Relaxed structures from a DFT study of In on Ru's site at the I1 stacking fault on (0001) in Ru (P63/mmc)

They can include metastable forms and reference structures, such as a clean host or a free molecule. Learned potentials proposed many of the starting structures, and made any amorphous part.

A guest at one site (InRu131), relaxed in r2SCAN:
132
Lattice="8.1128 -4.6839 0 0 9.3679 0 -1.3521 0.7807 23.4827" pbc="T T T"
Ru 6.769 -3.908 2.101
Ru 2.71 -1.564 2.099
Ru 5.416 -1.566 2.1
Ru 1.358 0.777 2.118
Ru 4.061 0.777 2.099
Ru 6.768 0.777 2.104
Ru 0.008 3.118 2.101
Ru 2.711 3.118 2.097
Ru 5.414 3.119 2.102
Ru 1.358 5.462 2.102
Ru 4.063 5.46 2.104
Ru 0.007 7.803 2.097
Ru 4.063 -2.346 4.236
Ru 6.765 -2.344 4.242
Ru 2.712 -0.005 4.236
Ru 5.415 -0.004 4.236
Ru 1.359 2.341 4.237
Ru 4.063 2.339 4.246
Ru 6.765 2.337 4.236
Ru 0.006 4.682 4.235
Ru 2.711 4.682 4.236
Ru 5.413 4.68 4.235
Ru 1.358 7.021 4.246
Ru 0.004 9.363 4.237
Ru 5.418 -1.567 6.375
Ru 1.358 0.777 6.367
Ru 4.069 0.779 6.358
Ru 6.766 0.777 6.372
Ru 0 3.124 6.357
Ru 2.715 3.125 6.356
Ru 5.409 3.117 6.376
Ru 1.358 5.467 6.376
Ru 4.062 5.461 6.372
Ru 6.76 5.464 6.357
Ru 0.003 7.797 6.356
Ru 2.712 7.796 6.358
Ru 2.729 -0.014 8.424
Ru 1.357 2.367 8.424
Ru -0.019 9.351 8.424
Ru 4.061 -2.342 8.476
Ru 6.773 -2.349 8.489
Ru 5.411 -0.004 8.476
Ru 4.052 2.336 8.489
Ru 6.765 2.34 8.475
Ru 0.006 4.679 8.474
Ru 2.708 4.681 8.475
Ru 5.416 4.681 8.474
Ru 1.355 7.033 8.489
Ru 5.409 -1.561 10.656
In 1.352 0.781 10.656
Ru 4.155 0.782 10.659
Ru 6.759 0.778 10.656
Ru 5.409 3.123 10.656
Ru -0.048 3.209 10.654
Ru 2.755 3.211 10.656
Ru 1.352 5.465 10.656
Ru 4.058 5.467 10.656
Ru 6.662 5.463 10.654
Ru -0.051 7.718 10.656
Ru 2.752 7.721 10.659
Ru 5.406 -3.119 12.837
Ru 4.044 -0.773 12.824
Ru 6.756 -0.78 12.837
Ru 5.401 1.565 12.839
Ru 1.349 3.897 12.824
Ru 4.052 3.905 12.838
Ru 6.765 3.909 12.824
Ru -0.004 6.248 12.838
Ru 2.698 6.25 12.839
Ru -0.025 1.576 12.889
Ru 2.724 1.578 12.889
Ru 1.347 8.562 12.889
Ru 5.399 -1.556 14.938
Ru 1.346 0.784 14.946
Ru 6.755 0.784 14.941
Ru 5.408 3.129 14.937
Ru 1.347 5.462 14.937
Ru 4.051 5.468 14.941
Ru 4.058 0.782 14.956
Ru -0.008 3.133 14.955
Ru 2.701 3.133 14.956
Ru 6.748 5.466 14.955
Ru -0.01 7.804 14.956
Ru 2.704 7.805 14.956
Ru 5.402 -3.119 17.077
Ru 4.052 -0.778 17.07
Ru 6.754 -0.777 17.077
Ru -0.008 1.566 17.077
Ru 2.7 1.566 17.076
Ru 5.404 1.566 17.078
Ru 1.347 3.908 17.067
Ru 4.052 3.908 17.077
Ru 6.754 3.906 17.067
Ru -0.007 6.247 17.077
Ru 2.698 6.247 17.078
Ru 1.346 8.588 17.076
Ru 6.756 -3.9 19.214
Ru 2.696 -1.556 19.212
Ru 5.401 -1.557 19.213
Ru 1.346 0.784 19.195
Ru 4.048 0.785 19.212
Ru 6.754 0.785 19.209
Ru -0.005 3.125 19.214
Ru 2.697 3.127 19.216
Ru 5.404 3.127 19.211
Ru 1.346 5.467 19.211
Ru 4.049 5.468 19.209
Ru -0.007 7.811 19.216
Ru 5.407 -3.122 21.334
Ru 1.35 -0.779 21.339
Ru 4.054 -0.779 21.335
Ru 6.759 -0.78 21.334
Ru -0.001 1.562 21.341
Ru 2.701 1.563 21.339
Ru 5.406 1.562 21.337
Ru 1.35 3.904 21.334
Ru 4.054 3.904 21.335
Ru 6.759 3.904 21.334
Ru -0.002 6.247 21.335
Ru 2.702 6.247 21.337
Ru 2.706 -1.562 23.462
Ru 5.411 -1.563 23.461
Ru -1.349 0.779 23.456
Ru 1.353 0.78 23.454
Ru 4.058 0.78 23.462
Ru 0.002 3.121 23.456
Ru 2.706 3.122 23.462
Ru 5.411 3.122 23.461
Ru -1.35 5.463 23.459
Ru 1.354 5.463 23.461
Ru 4.059 5.464 23.459
Ru 0.002 7.806 23.462

A guest at one site (InRu131), relaxed in r2SCAN:
132
Lattice="8.1128 -4.6839 0 0 9.3679 0 -1.3521 0.7807 23.4827" pbc="T T T"
Ru 6.77 -3.909 2.108
Ru 2.712 -1.566 2.095
Ru 5.416 -1.565 2.096
Ru 1.359 0.774 2.101
Ru 4.063 0.777 2.108
Ru 6.768 0.776 2.096
Ru 0.005 3.119 2.101
Ru 2.713 3.12 2.101
Ru 5.416 3.118 2.095
Ru 1.362 5.459 2.108
Ru 4.064 5.461 2.095
Ru 0.007 7.802 2.095
Ru 4.062 -2.346 4.234
Ru 6.758 -2.349 4.223
Ru 2.718 -0.011 4.225
Ru 5.411 -0.002 4.242
Ru 1.359 2.338 4.249
Ru 4.073 2.336 4.225
Ru 6.767 2.339 4.234
Ru 0.004 4.69 4.223
Ru 2.712 4.69 4.223
Ru 5.417 4.682 4.243
Ru 1.358 7.019 4.243
Ru -0.002 9.358 4.223
Ru 1.355 0.752 6.312
Ru -0.015 3.131 6.308
Ru 2.73 3.134 6.312
Ru 6.773 -3.903 6.372
Ru 5.409 -1.564 6.365
Ru 4.055 0.781 6.372
Ru 6.763 0.782 6.365
Ru 5.42 3.119 6.365
Ru 1.358 5.454 6.372
Ru 4.065 5.466 6.365
Ru 0.003 7.798 6.365
Ru 2.713 7.799 6.365
Ru 6.711 -2.352 8.485
Ru 4.061 -2.344 8.486
Ru 2.741 -0.046 8.488
Ru 5.413 -0.003 8.479
Ru 4.114 2.333 8.488
Ru 6.764 2.339 8.486
Ru -0.016 4.732 8.485
Ru 2.73 4.734 8.484
Ru 5.412 4.681 8.48
Ru 1.357 7.024 8.48
Ru -0.031 9.321 8.484
In 1.357 2.339 8.558
Ru 6.774 -3.899 10.648
Ru 1.355 5.451 10.648
Ru 5.421 -1.545 10.669
Ru 1.347 0.687 10.749
Ru 4.047 0.786 10.65
Ru 6.753 0.762 10.669
Ru 5.394 3.136 10.671
Ru 2.783 3.174 10.749
Ru 4.059 5.448 10.668
Ru 0.016 7.812 10.668
Ru 2.686 7.813 10.671
Ru -0.074 3.165 10.751
Ru 4.053 -0.777 12.838
Ru 6.748 -0.773 12.834
Ru -0.009 1.559 12.835
Ru 2.705 1.561 12.833
Ru 5.404 1.562 12.838
Ru 1.35 3.913 12.835
Ru 4.062 3.911 12.837
Ru 6.756 3.907 12.839
Ru -0.002 6.249 12.838
Ru 2.698 6.247 12.839
Ru 5.405 6.245 12.838
Ru 1.348 8.579 12.837
Ru 6.757 -3.898 14.935
Ru 2.7 -1.559 14.944
Ru 5.402 -1.561 14.941
Ru 1.348 0.788 14.948
Ru 4.048 0.786 14.935
Ru 6.757 0.786 14.941
Ru -0.006 3.126 14.949
Ru 2.696 3.123 14.948
Ru 5.404 3.125 14.944
Ru 1.346 5.465 14.935
Ru 4.051 5.471 14.943
Ru -0.008 7.808 14.943
Ru 5.403 -3.12 17.078
Ru 1.345 -0.777 17.067
Ru 4.052 -0.776 17.073
Ru 6.756 -0.778 17.068
Ru -0.008 1.565 17.073
Ru 2.7 1.564 17.076
Ru 5.402 1.562 17.073
Ru 1.345 3.909 17.073
Ru 4.05 3.908 17.067
Ru 6.753 3.909 17.074
Ru -0.005 6.249 17.078
Ru 2.696 6.249 17.074
Ru 2.697 -1.556 19.208
Ru 5.402 -1.558 19.206
Ru 1.345 0.785 19.207
Ru 4.049 0.785 19.204
Ru 6.754 0.784 19.206
Ru -0.007 3.127 19.214
Ru 2.697 3.127 19.207
Ru 5.401 3.127 19.208
Ru 1.346 5.47 19.204
Ru 4.049 5.468 19.207
Ru 6.753 5.468 19.204
Ru -0.007 7.811 19.207
Ru 5.408 -3.122 21.334
Ru 1.35 -0.778 21.329
Ru 4.054 -0.779 21.333
Ru 6.76 -0.78 21.325
Ru -0.003 1.562 21.327
Ru 2.703 1.562 21.333
Ru 5.406 1.562 21.333
Ru 1.35 3.905 21.327
Ru 4.053 3.904 21.329
Ru 6.758 3.906 21.332
Ru -0.001 6.246 21.334
Ru 2.701 6.247 21.332
Ru -1.35 0.782 23.45
Ru 1.352 5.462 23.45
Ru 2.706 -1.563 23.456
Ru 5.413 -1.563 23.451
Ru 1.354 0.781 23.454
Ru 4.056 0.781 23.454
Ru 0.003 3.121 23.471
Ru 2.704 3.121 23.454
Ru 5.411 3.121 23.456
Ru -1.348 5.461 23.451
Ru 4.06 5.464 23.455
Ru 0.003 7.804 23.455

A guest at one site (InRu131), relaxed in r2SCAN:
132
Lattice="8.1128 -4.6839 0 0 9.3679 0 -1.3521 0.7807 23.4827" pbc="T T T"
Ru 5.418 -1.567 2.101
Ru 1.359 0.777 2.109
Ru 4.076 0.78 2.088
Ru 6.769 0.776 2.093
Ru -0.002 3.128 2.087
Ru 2.721 3.127 2.085
Ru 5.413 3.117 2.1
Ru 1.359 5.464 2.1
Ru 4.065 5.46 2.093
Ru 6.755 5.464 2.087
Ru 0.004 7.79 2.085
Ru 2.714 7.79 2.088
Ru 4.066 -2.347 4.235
Ru 6.769 -2.347 4.244
Ru 2.741 -0.021 4.164
Ru 5.418 -0.006 4.235
Ru 4.059 2.338 4.243
Ru 6.763 2.336 4.234
Ru 1.359 2.374 4.163
Ru 0.007 4.684 4.234
Ru 2.71 4.685 4.234
Ru 5.412 4.678 4.234
Ru 1.356 7.026 4.243
Ru -0.024 9.346 4.163
Ru 5.412 -1.563 6.381
In 1.358 0.777 6.362
Ru 4.115 0.782 6.382
Ru 6.767 0.777 6.381
Ru 5.417 3.12 6.38
Ru -0.024 3.161 6.38
Ru 2.741 3.162 6.38
Ru 1.359 5.458 6.38
Ru 4.063 5.461 6.381
Ru 6.715 5.466 6.38
Ru -0.015 7.755 6.38
Ru 2.732 7.755 6.382
Ru 4.067 -2.345 8.499
Ru 6.765 -2.345 8.49
Ru 5.416 -0.007 8.499
Ru 4.06 2.34 8.488
Ru 6.76 2.337 8.499
Ru 0.006 4.687 8.499
Ru 2.708 4.687 8.499
Ru 5.409 4.677 8.499
Ru 1.356 7.024 8.488
Ru 2.731 -0.016 8.566
Ru 1.358 2.368 8.564
Ru -0.02 9.349 8.564
Ru 1.351 0.781 10.642
Ru 2.718 -1.562 10.677
Ru 5.405 -1.559 10.664
Ru 4.064 0.769 10.677
Ru 6.761 0.782 10.671
Ru 0.006 3.14 10.678
Ru 2.7 3.137 10.679
Ru 5.412 3.126 10.661
Ru 1.351 5.46 10.661
Ru 4.056 5.464 10.671
Ru 6.749 5.451 10.678
Ru -0.015 7.803 10.679
Ru 5.403 -3.119 12.837
Ru 4.052 -0.778 12.837
Ru 6.755 -0.777 12.837
Ru -0.007 1.566 12.84
Ru 2.701 1.565 12.84
Ru 5.405 1.566 12.839
Ru 1.349 3.905 12.837
Ru 4.055 3.906 12.839
Ru 6.758 3.905 12.837
Ru -0.003 6.246 12.839
Ru 2.698 6.246 12.839
Ru 1.348 8.588 12.84
Ru 6.756 -3.898 14.942
Ru 2.697 -1.558 14.942
Ru 5.405 -1.559 14.941
Ru 1.345 0.785 14.933
Ru 4.05 0.785 14.942
Ru 6.754 0.785 14.942
Ru -0.007 3.124 14.942
Ru 2.699 3.125 14.944
Ru 5.402 3.126 14.94
Ru 1.346 5.469 14.94
Ru 4.05 5.468 14.942
Ru -0.005 7.81 14.944
Ru 5.402 -3.119 17.068
Ru 1.346 -0.776 17.07
Ru 4.05 -0.777 17.066
Ru 6.755 -0.777 17.068
Ru -0.003 1.563 17.077
Ru 2.697 1.564 17.07
Ru 5.404 1.564 17.069
Ru 1.345 3.907 17.066
Ru 4.049 3.907 17.069
Ru 6.754 3.907 17.066
Ru -0.007 6.249 17.069
Ru 2.7 6.248 17.069
Ru 6.755 -3.899 19.2
Ru 2.696 -1.557 19.203
Ru 5.402 -1.557 19.202
Ru 1.345 0.785 19.198
Ru 4.049 0.785 19.203
Ru 6.754 0.785 19.203
Ru -0.007 3.125 19.2
Ru 2.698 3.126 19.205
Ru 5.401 3.126 19.202
Ru 1.345 5.469 19.202
Ru 4.049 5.468 19.203
Ru -0.006 7.811 19.205
Ru 5.407 -3.122 21.323
Ru 1.349 -0.777 21.325
Ru 4.055 -0.78 21.326
Ru 6.76 -0.78 21.323
Ru -0.002 1.562 21.34
Ru 2.7 1.562 21.325
Ru 5.406 1.563 21.328
Ru 1.35 3.904 21.323
Ru 4.053 3.905 21.327
Ru 6.759 3.905 21.323
Ru -0.003 6.248 21.327
Ru 2.702 6.246 21.328
Ru 2.707 -1.563 23.45
Ru 4.059 0.779 23.45
Ru 5.41 3.12 23.45
Ru -1.35 5.464 23.45
Ru 1.355 5.465 23.45
Ru 4.058 5.463 23.45
Ru 5.412 -1.563 23.456
Ru 1.355 0.779 23.453
Ru 0.002 3.123 23.453
Ru 2.705 3.12 23.457
Ru 0.003 7.807 23.457
Ru -1.351 10.147 23.453

A guest at one site (InRu131), relaxed in r2SCAN:
132
Lattice="8.1128 -4.6839 0 0 9.3679 0 -1.3521 0.7807 23.4827" pbc="T T T"
Ru 5.415 -1.565 2.107
In 1.361 0.776 2.116
Ru 4.122 0.782 2.109
Ru 6.769 0.776 2.108
Ru 5.419 3.119 2.107
Ru -0.025 3.163 2.107
Ru 2.747 3.165 2.108
Ru 1.361 5.457 2.107
Ru 4.064 5.46 2.108
Ru 6.713 5.466 2.107
Ru -0.015 7.748 2.108
Ru 2.736 7.749 2.109
Ru 6.771 -2.348 4.249
Ru 4.066 -2.346 4.262
Ru 2.741 -0.021 4.328
Ru 5.417 -0.007 4.262
Ru 4.059 2.337 4.25
Ru 6.764 2.337 4.26
Ru 1.361 2.373 4.325
Ru 0.009 4.683 4.261
Ru 2.711 4.683 4.26
Ru 5.414 4.677 4.261
Ru 1.358 7.026 4.25
Ru -0.022 9.345 4.325
Ru 6.757 -3.902 6.401
Ru 5.418 -1.567 6.386
Ru 1.357 0.778 6.384
Ru 4.073 0.782 6.403
Ru 6.767 0.777 6.394
Ru -0.003 3.125 6.401
Ru 2.72 3.124 6.404
Ru 5.412 3.117 6.385
Ru 1.358 5.465 6.385
Ru 4.063 5.461 6.394
Ru 0.006 7.792 6.404
Ru 2.711 7.791 6.403
Ru 4.062 -2.344 8.498
Ru 6.766 -2.345 8.493
Ru 2.709 -0.003 8.496
Ru 5.413 -0.003 8.498
Ru 1.356 2.343 8.498
Ru 4.061 2.341 8.491
Ru 6.764 2.339 8.498
Ru 0.005 4.682 8.498
Ru 2.709 4.683 8.498
Ru 5.412 4.681 8.498
Ru 1.356 7.023 8.491
Ru 0.002 9.364 8.498
Ru 1.354 0.779 10.644
Ru 2.703 -1.557 10.667
Ru 5.412 -1.563 10.667
Ru 4.052 0.779 10.667
Ru 6.761 0.781 10.66
Ru 0.002 3.126 10.668
Ru 2.703 3.121 10.672
Ru 5.408 3.125 10.663
Ru 1.349 5.464 10.663
Ru 4.057 5.464 10.66
Ru 6.758 5.462 10.668
Ru 0.001 7.809 10.672
Ru 5.404 -3.121 12.828
Ru 4.052 -0.778 12.826
Ru 6.757 -0.778 12.828
Ru -0.002 1.563 12.834
Ru 2.699 1.566 12.829
Ru 5.404 1.563 12.829
Ru 1.349 3.907 12.827
Ru 4.05 3.906 12.829
Ru 6.756 3.904 12.827
Ru -0.005 6.249 12.829
Ru 2.7 6.249 12.829
Ru 1.346 8.59 12.829
Ru 6.756 -3.899 14.927
Ru 2.697 -1.558 14.931
Ru 5.402 -1.558 14.932
Ru 1.344 0.785 14.926
Ru 4.05 0.785 14.931
Ru 6.754 0.785 14.931
Ru -0.006 3.124 14.927
Ru 2.697 3.125 14.933
Ru 5.402 3.125 14.93
Ru 1.346 5.469 14.93
Ru 4.05 5.469 14.931
Ru -0.006 7.811 14.933
Ru 5.403 -3.12 17.055
Ru 1.344 -0.774 17.056
Ru 4.051 -0.778 17.056
Ru 6.756 -0.778 17.055
Ru -0.006 1.565 17.076
Ru 2.695 1.565 17.056
Ru 5.402 1.565 17.061
Ru 1.345 3.906 17.053
Ru 4.048 3.907 17.058
Ru 6.755 3.908 17.053
Ru 2.698 6.249 17.061
Ru -0.008 6.25 17.058
Ru 2.697 -1.558 19.192
Ru 5.401 -1.557 19.201
Ru 1.346 0.784 19.195
Ru 4.05 0.785 19.192
Ru 6.753 0.786 19.192
Ru -0.007 3.129 19.196
Ru 2.696 3.127 19.202
Ru 5.4 3.126 19.192
Ru 1.345 5.47 19.192
Ru 4.048 5.469 19.192
Ru 6.752 5.468 19.196
Ru -0.008 7.812 19.202
Ru 4.056 -0.78 21.328
Ru 6.751 -0.772 21.311
Ru -0.002 1.563 21.33
Ru 2.712 1.567 21.311
Ru 5.406 1.562 21.321
Ru 1.359 3.912 21.31
Ru 4.051 3.903 21.327
Ru 6.757 3.893 21.31
Ru 2.702 6.246 21.321
Ru 5.396 6.249 21.311
Ru -0.002 6.25 21.327
Ru 1.352 8.578 21.311
Ru 2.71 -1.564 23.448
Ru 1.381 0.764 23.384
Ru 4.061 0.777 23.448
Ru 5.407 3.12 23.447
Ru 0.003 3.153 23.386
Ru 6.736 5.447 23.386
Ru -1.349 5.467 23.447
Ru 1.354 5.467 23.447
Ru 4.055 5.461 23.447
Ru 5.415 -1.565 23.457
Ru 2.703 3.119 23.458
Ru 0.002 7.81 23.458

A guest at one site (InRu131), relaxed in r2SCAN:
132
Lattice="8.1128 -4.6839 0 0 9.3679 0 -1.3521 0.7807 23.4827" pbc="T T T"
Ru 2.709 -1.564 2.111
Ru 5.412 -1.566 2.12
Ru 4.066 0.779 2.122
Ru 6.769 0.772 2.122
Ru 0.008 3.115 2.11
Ru 2.716 3.119 2.122
Ru 5.419 3.12 2.11
Ru 1.358 5.457 2.122
Ru 4.062 5.463 2.12
Ru 6.739 -3.891 2.188
Ru 1.389 0.795 2.188
Ru 0.006 7.768 2.188
Ru 0.007 -0.004 4.247
Ru 4.061 -2.344 4.255
Ru 6.765 -2.334 4.269
Ru 2.723 -0.007 4.27
Ru 5.414 -0.004 4.26
Ru 1.361 2.35 4.271
Ru 4.066 2.34 4.253
Ru 6.758 2.33 4.271
Ru 0.007 4.677 4.253
Ru 2.71 4.681 4.26
Ru 5.404 4.677 4.269
Ru 1.367 7.013 4.27
Ru 6.766 -3.906 6.389
Ru 2.712 -1.566 6.386
Ru 5.415 -1.564 6.391
Ru 1.36 0.778 6.389
Ru 4.065 0.777 6.392
Ru 6.766 0.775 6.392
Ru 0.007 3.118 6.384
Ru 2.712 3.121 6.392
Ru 5.415 3.119 6.384
Ru 1.36 5.46 6.392
Ru 4.062 5.461 6.391
Ru 0.006 7.802 6.389
Ru 4.06 -2.344 8.495
Ru 6.767 -2.347 8.496
Ru 0.005 -0.003 8.48
Ru 2.708 -0.001 8.495
Ru 5.414 -0.003 8.493
Ru 1.356 2.34 8.496
Ru 4.063 2.34 8.494
Ru 6.765 2.34 8.496
Ru 0.005 4.679 8.494
Ru 2.709 4.681 8.493
Ru 5.415 4.681 8.496
Ru 1.355 7.023 8.495
Ru 6.759 -3.903 10.673
Ru 2.708 -1.564 10.657
Ru 5.407 -1.566 10.658
Ru 1.353 0.787 10.661
Ru 4.054 0.781 10.659
Ru 6.762 0.787 10.658
Ru 0.005 3.12 10.658
Ru 2.699 3.118 10.658
Ru 5.413 3.12 10.658
Ru 1.35 5.467 10.659
Ru 4.059 5.469 10.658
Ru -0.005 7.802 10.661
Ru 5.407 -3.122 12.821
Ru 1.348 -0.778 12.824
Ru 4.052 -0.778 12.824
Ru 6.757 -0.777 12.825
Ru -0.004 1.564 12.821
Ru 2.699 1.563 12.823
Ru 5.404 1.563 12.824
Ru 1.348 3.906 12.824
Ru 4.051 3.905 12.825
Ru 6.756 3.905 12.821
Ru -0.004 6.249 12.823
Ru 2.7 6.247 12.824
Ru 6.755 -3.9 14.94
Ru 2.696 -1.557 14.925
Ru 5.404 -1.559 14.921
Ru 1.344 0.783 14.924
Ru 4.051 0.784 14.928
Ru 6.755 0.783 14.926
Ru -0.007 3.125 14.922
Ru 2.7 3.127 14.926
Ru 5.403 3.127 14.922
Ru 1.346 5.468 14.928
Ru 4.052 5.467 14.921
Ru -0.006 7.812 14.924
Ru 5.4 -3.118 17.057
Ru 1.345 -0.777 17.062
Ru 4.05 -0.776 17.053
Ru 6.755 -0.779 17.063
Ru -0.004 1.566 17.057
Ru 2.698 1.565 17.053
Ru 5.401 1.564 17.053
Ru 1.346 3.908 17.053
Ru 4.052 3.907 17.063
Ru 6.754 3.904 17.057
Ru -0.007 6.249 17.053
Ru 2.697 6.249 17.053
Ru 6.754 -3.899 19.202
Ru 2.694 -1.555 19.199
Ru 5.399 -1.545 19.183
Ru 1.356 0.781 19.182
Ru 4.048 0.785 19.191
Ru 6.753 0.782 19.199
Ru -0.005 3.139 19.182
Ru 2.7 3.129 19.199
Ru 5.392 3.119 19.182
Ru 1.344 5.469 19.191
Ru 4.037 5.464 19.183
Ru 0.002 7.803 19.182
Ru 5.38 -3.106 21.255
Ru 1.345 -0.777 21.332
Ru 4.049 -0.777 21.32
Ru 6.759 -0.783 21.331
Ru 0.024 1.581 21.254
Ru 2.704 1.565 21.32
Ru 5.405 1.559 21.319
Ru 1.353 3.908 21.319
Ru 4.058 3.906 21.331
Ru 6.755 3.872 21.254
Ru -0.003 6.244 21.32
Ru 2.697 6.25 21.32
Ru 2.708 -1.563 23.462
Ru 5.387 -1.512 23.459
In -1.35 0.78 23.466
Ru 1.408 0.775 23.463
Ru 4.058 0.78 23.462
Ru 2.703 3.121 23.461
Ru 5.377 3.077 23.462
Ru 0.024 3.173 23.462
Ru -1.351 5.466 23.461
Ru 1.354 5.464 23.462
Ru 4.003 5.458 23.459
Ru 0.032 7.761 23.463
